Relaxed structures: amorphous Si52B28Ba10Ge10 oxide

A learned potential made each cell by melting and quenching, and DFT then relaxed it at 0 K.

A cell of the glass, with its volume free (B10Ba4Ge4O65Si19), relaxed in r2SCAN+rVV10:
102
Lattice="11.5843 0 0 0 11.5843 0 0 0 11.5843" pbc="T T T"
O 0.87 3.945 0.007
O 0.96 7.866 0.118
O 10.174 6.799 0.368
B 1.103 9.22 0.381
O 5.359 8.711 0.491
O 5.26 6.193 0.913
O 9.817 3.606 1.082
Si 11.579 7.047 1.139
O 7.1 11.343 1.146
B 1.016 4.434 1.289
O 2.057 9.603 1.267
B 5.793 0.164 1.544
O 7.642 5.219 1.475
O 5.428 1.465 1.558
O 7.516 2.61 1.627
O 0.74 5.716 1.592
B 6.134 2.626 1.718
O 5.464 3.785 1.932
Si 8.522 3.933 1.927
Si 6.079 5.31 1.948
O 9.387 9.581 1.876
Ba 10.76 1.317 2.021
Si 5.275 9.19 2.036
O 4.917 10.798 1.966
O 1.568 0.824 2.132
O 1.452 3.592 2.256
Ge 7.911 10.339 2.38
O 11.273 7.874 2.481
Ge 1.657 10.787 2.539
O 6.789 9.053 2.679
Si 10.523 9.182 3.024
O 4.293 8.444 3.061
O 11.536 10.428 3.109
O 6.137 5.844 3.472
O 8.697 3.986 3.551
O 8.506 11.511 3.561
Si 1.458 3.724 3.881
O 2.55 10.218 3.906
O 0.024 3.041 4.279
Si 3.336 8.885 4.324
O 1.491 5.23 4.398
O 9.814 8.87 4.44
O 2.663 2.856 4.52
O 4.014 5.653 4.468
B 5.318 5.961 4.574
O 2.409 7.662 4.754
O 6.419 10.861 4.816
Si 8.537 4.272 5.139
Si 7.865 11.526 5.076
O 4.251 0.827 5.151
B 10.663 2.632 5.172
Si 2.618 6.095 5.236
O 10.535 1.252 5.332
O 1.698 0.65 5.63
O 7.727 1.425 5.62
Si 2.942 1.681 5.578
O 8.488 5.812 5.593
O 4.223 9.392 5.613
O 9.816 3.498 5.788
O 7.174 3.662 5.813
O 5.858 6.396 5.755
Ge 4.968 10.943 5.78
O 7.712 8.246 5.925
Si 9.112 9.039 5.895
O 8.746 10.624 6.079
B 7.045 2.395 6.301
Si 7.332 6.721 6.325
Ge 0.161 0.552 6.405
O 2.547 5.864 6.777
O 11.569 10.517 6.881
O 3.158 2.3 7.058
O 9.98 8.568 7.165
O 6.346 2.136 7.43
O 5.395 11.188 7.455
O 0.065 1.736 7.691
O 7.333 6.59 7.926
Si 11.138 9.387 8.001
Si 5.743 0.925 8.37
B 3.246 2.08 8.401
O 0.717 8.55 8.592
O 4.349 1.537 8.981
Ba 1.984 6.504 9.058
Si 0.643 1.88 9.194
O 2.165 2.411 9.203
O 10.307 10.194 9.221
O 6.779 0.517 9.508
Si 7.535 6.183 9.495
O 7.392 4.661 9.841
O 0.534 0.457 9.929
O 11.209 2.954 9.894
O 9.045 6.774 9.889
O 10.781 5.197 10.291
Ba 7.736 9.861 10.28
Ba 8.353 2.476 10.374
O 3.921 7.152 10.377
O 6.6 7.242 10.375
Si 10.954 11.045 10.485
B 11.445 4.064 10.685
B 9.978 6.248 10.721
O 9.739 0.21 11.194
Si 5.191 7.261 11.259
O 0.144 10.082 11.525

A cell of the glass, with its volume free (B10Ba3Ge4O64Si19), relaxed in r2SCAN+rVV10:
100
Lattice="11.2025 0 0 0 11.2025 0 0 0 11.2025" pbc="T T T"
O 5.152 2.496 0.11
O 0.473 8.777 0.091
O 2.686 3.228 0.348
O 0.293 4.362 0.28
Si 3.714 1.966 0.538
O 7.463 0.388 0.58
Ge 6.827 2.098 0.606
O 4.058 8.189 0.759
O 7.729 3.563 1.105
O 9.491 9.881 1.051
Si 0.163 1.016 1.159
Si 1.399 3.656 1.213
Si 11.001 9.453 1.409
O 9.781 1.189 1.55
Si 8.654 11.175 1.552
O 7.3 5.755 1.823
O 0.785 2.323 1.939
B 4.77 7.776 1.877
O 0.617 10.792 1.865
O 6.091 8.058 1.98
O 3.692 1.496 2.127
B 7.41 4.408 2.106
O 6.3 1.78 2.339
O 1.849 4.697 2.38
O 8.627 7.898 2.536
O 10.957 8.39 2.638
Si 7.222 7.125 2.689
O 4.097 7.063 2.838
Si 4.988 1.329 3.085
O 8.176 10.872 3.058
B 9.804 7.858 3.181
O 7.281 3.975 3.42
B 4.084 6.147 3.827
O 5.154 11.047 3.848
Si 1.695 4.798 3.987
O 6.878 6.787 4.234
O 4.874 5.18 4.252
O 0.211 5.429 4.268
O 9.928 7.246 4.4
Ba 9.883 2.742 4.455
O 2.712 6.128 4.469
O 4.998 2.056 4.633
Ge 6.744 5.076 4.706
B 11.145 6.701 4.686
Si 8.414 10.84 4.652
O 1.958 3.495 4.797
O 9.906 0.071 5.015
Si 5.667 0.621 5.216
B 2.287 7.376 5.235
O 7.873 9.376 5.181
O 7.286 0.672 5.306
O 0.893 7.501 5.259
O 8.555 4.999 5.358
O 3.074 8.226 5.763
O 6.189 4.388 6.271
Ba 0.892 10.093 6.301
O 4.937 0.25 6.584
Ba 3.486 3.236 6.67
O 10.745 3.16 6.726
Si 8.918 5.789 6.716
O 8.229 7.234 6.745
Si 7.954 8.796 6.683
O 10.48 6.093 7.034
O 9.227 9.612 7.323
O 7.25 2.358 7.555
Si 7.022 3.949 7.62
O 6.607 9.05 7.585
B 4.511 0.433 7.903
O 8.315 4.861 7.911
O 10.326 0.716 8.024
O 3.191 0.284 8.119
O 1.597 5.97 8.093
Ge 10.952 2.385 8.209
O 5.97 6.849 8.171
O 3.778 5.433 8.429
Si 0.066 6.415 8.407
B 5.901 8.212 8.395
O 1.479 2.032 8.523
Si 9.303 10.759 8.488
O 7.821 0.058 8.74
O 0.093 8.002 8.708
O 5.382 0.961 8.813
O 5.968 4.248 8.831
B 2.74 6.279 8.753
Si 6.952 1.401 8.869
Si 5.286 5.664 9.048
O 1.321 10.202 9.129
O 5.125 8.681 9.449
Ge 1.962 0.637 9.57
O 10.419 3.222 9.669
O 10.72 5.604 9.671
O 2.876 7.297 9.667
O 9.951 9.974 9.731
Si 0.183 9.234 9.772
O 7.397 2.283 10.103
B 10.868 4.36 10.257
O 5.098 6.258 10.54
Si 4.282 7.691 10.455
O 3.203 0.736 10.817
O 0.561 0.954 10.808

A cell of the glass, with its volume free (B10Ba4Ge3O63Si19), relaxed in r2SCAN+rVV10:
99
Lattice="11.4173 0 0 0 11.4173 0 0 0 11.4173" pbc="T T T"
O 4.398 1.697 0.012
O 4.666 10.562 0.086
O 8.596 7.081 0.168
O 11.208 3.028 0.26
Ba 10.166 9.492 0.524
O 7.678 1.479 0.738
O 1.294 9.801 0.722
O 4.136 4.117 0.783
O 1.312 1.05 1.084
B 7.671 6.742 1.128
O 1.143 5.487 1.303
O 7.612 5.417 1.47
Si 4.472 10.335 1.687
Si 1.587 10.996 1.726
O 6.942 7.716 1.766
O 4.49 8.73 1.813
B 7.637 1.211 1.93
O 4.804 6.212 2.16
Si 4.537 4.633 2.252
O 3.127 10.994 2.269
B 0.526 5.542 2.516
Si 5.463 7.636 2.491
O 5.717 10.957 2.522
O 10.638 5.08 2.58
O 5.923 3.908 2.752
Si 7.34 4.669 2.879
O 0.54 10.886 2.993
O 7.561 0.808 3.172
O 8.539 3.611 3.154
O 3.35 4.372 3.315
O 1.131 6.053 3.619
B 6.485 11.372 3.553
Si 9.968 4.158 3.733
O 10.917 2.91 4.046
O 7.485 5.843 3.996
O 5.535 7.889 4.071
Ge 2.628 5.551 4.393
Si 0.271 10.93 4.573
O 6.333 11.068 4.845
O 3.426 6.971 4.916
O 10.773 0.785 5.02
O 11.052 9.515 4.995
B 11.12 2.101 5.126
O 9.693 5.025 5.08
O 9.189 7.631 5.066
B 4.51 7.881 5.055
Si 8.532 6.165 5.216
O 1.666 11.2 5.345
O 4.059 9.223 5.361
O 8.668 10.19 5.52
O 5.344 4.41 5.678
O 2.032 4.663 5.765
Si 9.724 8.997 5.775
Si 7.333 10.847 6.153
O 2.788 2.132 6.258
O 0.286 2.623 6.258
O 5.333 7.394 6.428
Si 2.43 0.553 6.508
B 4.021 9.916 6.499
O 3.896 11.295 6.548
Si 1.71 3.346 6.589
Ge 5.96 5.668 6.604
O 7.7 6.001 6.587
O 7.481 0.762 6.988
O 6.694 9.622 7.044
Ba 5.415 2.301 7.282
O 10.055 8.765 7.315
Si 5.659 8.556 7.611
O 4.204 9.298 7.742
O 1.634 0.426 7.91
O 1.826 3.699 8.144
O 5.594 5.307 8.29
Si 9.835 8.557 8.927
O 9.152 7.037 9.04
O 6.06 7.803 8.951
B 1.88 0.701 9.245
O 5.578 0.592 9.346
B 2.424 3.899 9.353
Si 5.242 6.443 9.454
Ba 8.239 0.659 9.602
O 3.706 3.401 9.576
O 8.892 9.678 9.587
O 3.728 6.697 9.704
O 11.226 8.534 9.737
O 2.976 0.105 9.819
O 1.014 1.49 9.915
Ba 2.298 8.676 10.024
O 8.156 4.783 10.175
O 1.798 4.557 10.34
Si 9.126 6.105 10.338
Si 4.48 0.386 10.457
O 6.166 3.493 10.51
B 6.825 4.707 10.482
O 10.609 5.6 10.69
O 6.106 5.862 10.722
Si 4.6 3.217 10.959
O 10.371 0.523 11.276
Si 0.215 1.473 11.372
Ge 0.422 4.607 11.374

A cell of the glass, with its volume free (B10Ba3Ge4O62Si18), relaxed in r2SCAN+rVV10:
97
Lattice="11.3133 0 0 0 11.3133 0 0 0 11.3133" pbc="T T T"
O 7.906 0.645 0.169
O 4.502 8.256 0.237
O 5.042 10.591 0.326
Si 10.082 8.496 0.396
B 1.174 2.478 0.539
O 9.69 5.273 0.622
B 3.266 8.023 0.721
O 0.219 3.4 0.778
O 6.731 9.095 0.804
Si 9.952 3.692 0.855
B 5.283 9.237 0.927
O 8.782 8.034 1.201
B 7.425 8.04 1.301
O 1.447 1.519 1.468
O 11.29 8.659 1.457
O 6.775 7.024 1.929
O 3.065 7.893 2.091
O 9.424 3.198 2.296
Ba 6.719 0.3 2.416
O 4.971 9.311 2.369
O 2.267 10.488 2.435
Ge 0.772 9.518 2.721
Si 1.467 0.606 2.771
B 3.992 8.543 2.905
O 0.045 11.132 3.127
O 8.004 5.144 3.317
O 5.363 5.39 3.333
Si 6.787 6.181 3.285
Si 8.638 3.698 3.61
O 7.488 2.595 3.895
O 8.25 10.445 3.914
O 2.087 1.464 3.996
O 0.947 8.417 4.042
O 3.376 3.802 4.091
O 3.903 8.42 4.269
Si 4.578 4.764 4.603
O 11.161 6.033 4.562
O 6.895 7.171 4.557
O 9.701 8.288 4.587
O 5.333 1.056 4.836
Si 2.313 2.832 4.834
O 9.663 3.836 4.844
Si 11.127 7.616 4.893
O 0.94 3.646 5.022
Si 8.871 9.625 5.072
Ge 6.372 2.336 5.268
Si 10.985 4.605 5.331
O 5.603 3.925 5.527
O 3.955 6.002 5.465
Si 4.02 7.601 5.648
O 9.985 10.503 6.002
Si 6.926 7.706 6.083
B 11.233 10.779 6.149
O 7.809 9.065 6.202
O 2.934 2.401 6.295
O 1.112 11.042 6.333
O 5.366 8.122 6.414
O 0.189 7.889 6.451
O 2.834 8.143 6.607
Ba 3.942 11.065 6.618
O 7.406 2.162 6.655
O 10.869 4.924 6.908
O 7.463 6.57 7.075
Si 1.475 7.782 7.419
Si 2.916 3.001 7.822
O 1.503 3.683 8.046
O 1.557 6.291 8.006
O 5.888 0.499 8.118
Si 6.871 1.764 8.147
O 4.105 4.031 8.099
Si 0.592 4.989 8.151
B 5.414 4.175 8.536
O 1.312 8.899 8.566
O 5.858 5.43 8.747
Si 7.211 6.346 8.701
O 3.043 1.697 8.795
O 6.179 3.082 8.807
O 8.23 1.427 8.997
O 8.49 5.471 9.251
O 7.093 7.698 9.476
O 11.169 4.99 9.563
Ba 7.175 10.08 9.638
O 3.456 10.241 9.839
Ge 1.942 9.382 10.097
B 2.837 1.729 10.163
Ge 9.827 5.831 10.279
O 10.383 0.824 10.357
Si 8.845 1.459 10.514
O 10.386 7.477 10.489
B 10.812 10.89 10.639
O 1.881 2.549 10.679
O 0.855 10.633 10.666
B 4.058 11.031 10.83
O 9.879 9.916 10.927
O 3.65 1.009 10.984
O 9.144 2.978 10.977
O 2.16 8.046 11.197

A cell of the glass, with its volume free (B10Ba4Ge3O63Si19), relaxed in r2SCAN+rVV10:
99
Lattice="11.2551 0 0 0 11.2551 0 0 0 11.2551" pbc="T T T"
O 4.284 7.96 0.007
O 3.797 3.218 0.06
O 9.906 0.74 0.298
O 6.327 2.771 0.404
O 9.023 9.351 0.518
O 2.519 1.34 0.75
O 7.828 5.108 0.699
Si 10.024 2.288 0.755
B 2.847 2.663 0.837
O 2.364 6.428 1.083
O 1.484 10.533 1.101
Si 7.392 3.696 1.239
O 8.664 2.699 1.459
B 2.006 0.417 1.624
O 11.221 2.408 1.826
O 2.321 3.479 1.774
O 11.231 7.577 1.831
Ba 8.861 6.95 2.02
Si 1.068 6.493 2.098
O 0.346 5.018 2.193
Si 0.88 3.526 2.574
O 5.297 1.083 2.734
O 6.727 3.854 2.741
O 2.036 0.607 2.989
O 5.16 7.423 3.536
O 1.745 6.676 3.63
Ba 4.209 3.24 3.661
O 1.557 9.377 3.741
Si 5.477 0.222 4.012
O 4.688 10.025 4.01
O 1.234 3.323 4.102
Ge 7.694 4.438 4.12
O 9.361 4.745 4.128
O 7.019 6.106 4.155
B 5.635 6.257 4.185
Si 1.5 10.922 4.201
Si 1.741 8.001 4.55
Si 4.692 8.541 4.604
O 11.247 0.009 4.682
O 6.944 11.216 4.714
O 4.841 5.423 4.857
O 7.141 3.097 5.142
O 4.766 1.13 5.249
O 3.223 8.121 5.273
O 0.425 7.787 5.533
Ba 0.186 4.905 5.641
O 2.365 11.064 5.568
O 8.955 8.305 5.703
O 5.76 8.384 5.834
O 9.135 0.545 6.018
Si 10.625 0.013 6.179
Si 7.555 0.288 6.185
Ge 3.531 0.79 6.379
B 6.991 2.905 6.475
Si 10.42 8.286 6.467
Ge 7.379 8.56 6.543
O 2.925 2.424 6.74
O 10.739 9.813 6.9
O 6.97 1.614 6.956
O 0.195 1.043 7.136
O 7.338 10.214 7.11
O 6.824 4.015 7.269
Ba 4.519 6.22 7.342
O 1.977 5.829 7.516
O 7.285 7.227 7.616
B 11.172 2.23 7.734
O 10.355 7.199 7.662
O 4.013 0.027 7.86
B 2.194 2.506 7.899
O 0.955 3.134 7.883
O 9.943 2.609 8.131
B 10.642 6.254 8.625
O 9.829 5.153 8.734
B 1.78 6.148 8.792
Si 6.771 4.195 8.897
O 2.556 1.882 9.044
B 6.968 7.128 9.035
Si 3.507 0.568 9.323
O 5.392 3.443 9.304
Si 9.595 3.662 9.349
O 6.651 5.73 9.258
O 5.659 7.844 9.3
O 0.522 6.306 9.369
O 8.024 3.439 9.559
O 2.873 6.358 9.664
O 8.514 10.435 9.758
O 8.034 7.693 9.859
O 2.582 10.678 9.938
O 4.776 1.034 10.209
O 11.193 10.189 10.249
Si 5.122 2.569 10.649
B 5.402 8.311 10.563
Si 7.87 9.131 10.568
O 10.377 3.214 10.689
O 1.75 8.414 10.771
Si 1.436 9.966 10.831
Si 9.746 10.57 10.862
Si 2.833 7.257 11.038
O 6.346 9.155 11.153

A cell of the glass, with its volume free (B10Ba4Ge4O63Si18), relaxed in r2SCAN+rVV10:
99
Lattice="11.4863 0 0 0 11.4863 0 0 0 11.4863" pbc="T T T"
O 3.265 1.893 0.113
O 7.585 4.436 0.063
Si 5.404 7.123 0.11
B 6.538 3.559 0.153
Si 5.196 10.267 0.285
B 10.564 8.128 0.481
O 5.393 8.682 0.538
O 2.837 4.718 0.606
O 6.831 2.323 0.654
O 11.301 9.263 0.685
O 3.809 10.848 0.915
O 11.017 0.376 1.005
O 6.458 11.052 1.029
Si 3.415 0.868 1.373
O 4.927 6.238 1.372
O 9.597 7.855 1.412
Ge 6.278 1.137 1.787
O 0.197 3.051 1.835
O 10.663 5.767 1.766
Si 3.706 5.295 1.856
Ge 0.434 1.414 2.127
B 9.676 6.588 2.051
O 2.064 0.792 2.238
O 4.645 1.35 2.344
O 4.287 3.994 2.637
Ba 8.79 10.251 2.707
O 2.92 6.164 3.011
O 8.722 6.366 3.019
O 7.432 1.186 3.09
O 6.715 9.411 3.435
O 8.857 3.41 3.554
O 11.236 0.822 3.679
Ba 10.959 4.466 4.018
Si 7.675 2.551 4.071
O 6.209 3.248 4.227
Si 4.753 3.886 4.192
O 4.58 7.963 4.184
Si 3.751 6.609 4.364
Si 6.095 8.483 4.529
Si 8.559 6.77 4.57
O 9.501 8.19 4.67
O 4.779 5.411 4.761
O 7.017 7.162 4.864
Si 0.437 0.933 5.14
O 3.632 3.125 5.081
O 1.121 2.414 5.35
O 1.591 11.308 5.394
O 7.944 1.803 5.508
O 2.641 6.718 5.543
O 6.133 0.257 5.617
B 7.46 0.537 5.602
B 10.454 8.387 5.635
O 8.408 10.986 5.635
O 9.044 5.79 5.7
O 11.379 7.416 5.956
O 6.059 9.117 6.049
O 10.744 0.713 6.23
Si 2.526 2.763 6.195
O 10.532 9.586 6.28
O 3.901 10.471 6.378
Si 5.516 10.555 6.554
Si 9.745 10.98 6.567
Si 2.597 11.345 6.677
B 2.699 6.89 6.889
O 2.974 1.405 6.952
B 0.247 6.97 7.203
O 2.202 3.898 7.277
O 3.868 7.17 7.55
O 1.532 6.803 7.605
Ba 7.469 6.713 7.703
O 1.796 10.786 7.954
O 5.973 10.934 8.026
O 9.293 11.075 8.102
O 10.75 6.741 8.156
B 2.048 3.829 8.711
O 5.72 8.696 8.874
O 9.173 8.601 9.017
O 0.247 8.983 9.012
Ge 4.139 8.005 9.092
B 6.026 10.163 9.231
O 3.311 3.682 9.332
Si 10.602 7.875 9.291
Si 1.543 9.919 9.27
O 0.913 3.91 9.351
Si 8.856 10.186 9.381
O 2.797 8.985 9.614
O 8.536 5.637 9.762
O 7.356 10.237 9.824
O 5.079 10.609 10.211
O 4.338 6.839 10.38
O 1.075 10.895 10.497
O 9.825 10.642 10.599
B 7.667 5.605 10.763
O 10.705 7.356 10.828
Ge 3.614 3.516 11.023
O 5.322 3.921 11.134
Ba 10.691 4.296 11.124
O 6.878 6.703 11.091
Si 11.232 10.704 11.402
